Relaxed structures from a DFT study of AlCl3 adsorbed on TiN(111), with a full layer of O in the places of the next N

They can include metastable forms and reference structures, such as a clean host or a free molecule. Learned potentials proposed many of the starting structures, and made any amorphous part.

A slab (AlCl3N36O24Ti48), relaxed in rev-vdW-DF2 with the first 48 atoms held:
112
Lattice="10.362 0 0 -5.181 8.9737 0 0 0 30.042" pbc="T T F"
O 1.727 0 5.007
O 6.908 0 5.007
O -0.863 1.496 5.007
O 4.317 1.496 5.007
O 1.727 2.991 5.007
O 6.908 2.991 5.007
O -0.863 4.487 5.007
O 4.317 4.487 5.007
O -3.454 5.982 5.007
O 1.727 5.982 5.007
O -0.863 7.479 5.007
O 4.317 7.479 5.007
Ti 3.454 0 5.958
Ti 8.635 0 5.958
Ti 0.863 1.496 5.958
Ti 6.045 1.496 5.958
Ti -1.727 2.991 5.958
Ti 3.454 2.991 5.958
Ti 0.863 4.487 5.958
Ti 6.045 4.487 5.958
Ti -1.727 5.982 5.958
Ti 3.454 5.982 5.958
Ti -4.317 7.479 5.958
Ti 0.863 7.479 5.958
N 0 0 7.18
N 5.181 0 7.18
N 2.591 1.496 7.18
N 7.772 1.496 7.18
N 0 2.991 7.18
N 5.181 2.991 7.18
N -2.591 4.487 7.18
N 2.591 4.487 7.18
N 0 5.982 7.18
N 5.181 5.982 7.18
N -2.591 7.479 7.18
N 2.591 7.479 7.18
Ti 1.727 0 8.401
Ti 6.908 0 8.401
Ti -0.863 1.496 8.401
Ti 4.317 1.496 8.401
Ti 1.727 2.991 8.401
Ti 6.908 2.991 8.401
Ti -0.863 4.487 8.401
Ti 4.317 4.487 8.401
Ti -3.454 5.982 8.401
Ti 1.727 5.982 8.401
Ti -0.863 7.479 8.401
Ti 4.317 7.479 8.401
N 3.44 0.001 9.61
N 8.642 0.001 9.62
N 0.862 1.491 9.629
N 6.05 1.495 9.627
N 3.452 2.994 9.63
N 8.633 2.983 9.63
N 0.869 4.503 9.611
N 6.05 4.474 9.612
N -1.729 5.984 9.629
N 3.452 5.992 9.628
N -4.317 7.485 9.627
N 0.869 7.483 9.627
Ti 5.14 0.002 10.798
Ti 0.021 3.025 10.787
Ti 2.583 4.511 10.835
Ti 7.765 4.47 10.833
Ti 5.202 5.956 10.787
Ti 10.325 0.003 10.901
Ti 2.586 1.48 10.854
Ti 7.79 1.451 10.885
Ti 5.196 2.986 10.853
Ti 0.016 5.995 10.851
Ti -2.594 7.498 10.859
Ti 2.607 7.528 10.89
N 6.857 0.003 12.03
N -0.835 1.543 12.032
N 4.348 7.434 12.031
N 1.72 0.002 12.078
N 4.312 1.496 12.081
N 1.726 3 12.076
N 6.907 3.001 12.064
N -0.853 4.493 12.066
N 4.327 4.483 12.07
N 1.727 5.978 12.066
N 6.908 5.978 12.079
N -0.87 7.483 12.08
Ti 6.078 1.483 13.205
Ti -1.694 2.965 13.214
Ti 3.485 6.02 13.214
Ti 0.891 7.5 13.203
Ti 3.411 0.009 13.294
Ti 0.828 1.491 13.256
Ti 6.007 7.497 13.258
Ti 3.464 2.988 13.383
Ti 0.868 4.483 13.392
Ti 6.054 4.511 13.39
Ti -1.725 6.005 13.378
O 5.186 3.003 14.233
O -2.59 4.493 14.242
O 2.588 4.479 14.244
O 0.002 5.969 14.237
O 2.596 1.507 14.253
O 7.781 1.5 14.338
O -0.005 2.998 14.258
O 5.173 5.98 14.26
O -2.587 7.471 14.254
O 2.6 7.48 14.336
O 5.232 0.002 14.476
O 10.353 0.002 14.451
Ti 8.592 0.003 14.946
Al 5.247 0.002 16.297
Cl 7.532 0.002 17.047
Cl 4.546 1.802 17.116
Cl -0.635 7.176 17.115

A slab (AlCl3N36O24Ti48), relaxed in vdW-DF2 with the first 48 atoms held:
112
Lattice="10.6041 0 0 -5.3021 9.1834 0 0 0 30.744" pbc="T T F"
O 1.768 0 5.124
O 7.069 0 5.124
O -0.883 1.531 5.124
O 4.418 1.531 5.124
O 1.768 3.061 5.124
O 7.069 3.061 5.124
O -0.883 4.592 5.124
O 4.418 4.592 5.124
O -3.535 6.122 5.124
O 1.768 6.122 5.124
O -0.883 7.653 5.124
O 4.418 7.653 5.124
Ti 3.534 0 6.098
Ti 8.837 0 6.098
Ti 0.883 1.531 6.098
Ti 6.186 1.531 6.098
Ti -1.768 3.061 6.098
Ti 3.534 3.061 6.098
Ti 0.883 4.592 6.098
Ti 6.186 4.592 6.098
Ti -1.768 6.122 6.098
Ti 3.534 6.122 6.098
Ti -4.418 7.653 6.098
Ti 0.883 7.653 6.098
N 0 0 7.348
N 5.302 0 7.348
N 2.651 1.531 7.348
N 7.953 1.531 7.348
N 0 3.061 7.348
N 5.302 3.061 7.348
N -2.651 4.592 7.348
N 2.651 4.592 7.348
N 0 6.122 7.348
N 5.302 6.122 7.348
N -2.651 7.653 7.348
N 2.651 7.653 7.348
Ti 1.768 0 8.597
Ti 7.069 0 8.597
Ti -0.883 1.531 8.597
Ti 4.418 1.531 8.597
Ti 1.768 3.061 8.597
Ti 7.069 3.061 8.597
Ti -0.883 4.592 8.597
Ti 4.418 4.592 8.597
Ti -3.535 6.122 8.597
Ti 1.768 6.122 8.597
Ti -0.883 7.653 8.597
Ti 4.418 7.653 8.597
N 3.519 0.001 9.834
N 8.846 0.001 9.841
N 0.889 4.608 9.834
N 6.191 4.578 9.835
N 0.884 1.528 9.853
N 6.189 1.53 9.851
N 3.532 3.064 9.856
N 8.835 3.054 9.854
N -1.771 6.123 9.855
N 3.533 6.13 9.853
N -4.417 7.657 9.852
N 0.887 7.657 9.852
Ti 5.253 0.001 11.038
Ti 0.025 3.102 11.031
Ti 5.326 6.088 11.031
Ti 2.644 1.513 11.111
Ti 7.975 1.47 11.147
Ti 5.322 3.058 11.112
Ti 2.638 4.622 11.086
Ti 7.942 4.566 11.084
Ti 0.021 6.131 11.11
Ti -2.656 7.675 11.115
Ti 10.553 0.004 11.172
Ti 2.672 7.72 11.151
N 6.997 0.003 12.296
N -0.846 1.593 12.295
N 7.07 3.066 12.342
N -0.872 4.594 12.343
N 4.428 4.591 12.346
N 1.769 6.122 12.344
N 4.458 7.594 12.295
N 1.758 0.002 12.358
N 4.413 1.527 12.363
N 1.765 3.073 12.354
N 7.068 6.113 12.359
N -0.89 7.66 12.363
Ti 6.229 1.511 13.507
Ti -1.739 3.017 13.508
Ti 3.561 6.177 13.508
Ti 0.921 7.682 13.506
Ti 3.489 0.011 13.612
Ti 0.84 1.51 13.564
Ti 6.139 7.688 13.568
Ti 3.542 3.056 13.712
Ti -1.769 6.149 13.705
Ti 0.881 4.571 13.757
Ti 6.191 4.632 13.754
O 5.306 3.086 14.541
O 0.001 6.098 14.544
O 2.659 1.549 14.56
O 7.979 1.514 14.645
O -0.005 3.073 14.572
O -2.658 4.601 14.551
O 2.641 4.581 14.554
O 5.293 6.116 14.574
O -2.646 7.641 14.561
O 2.676 7.677 14.644
O 5.353 0.002 14.814
O 10.572 0.003 14.775
Ti 8.789 0.003 15.313
Al 5.339 0.002 16.643
Cl 7.674 0.002 17.426
Cl 4.632 1.815 17.469
Cl -0.671 7.372 17.47
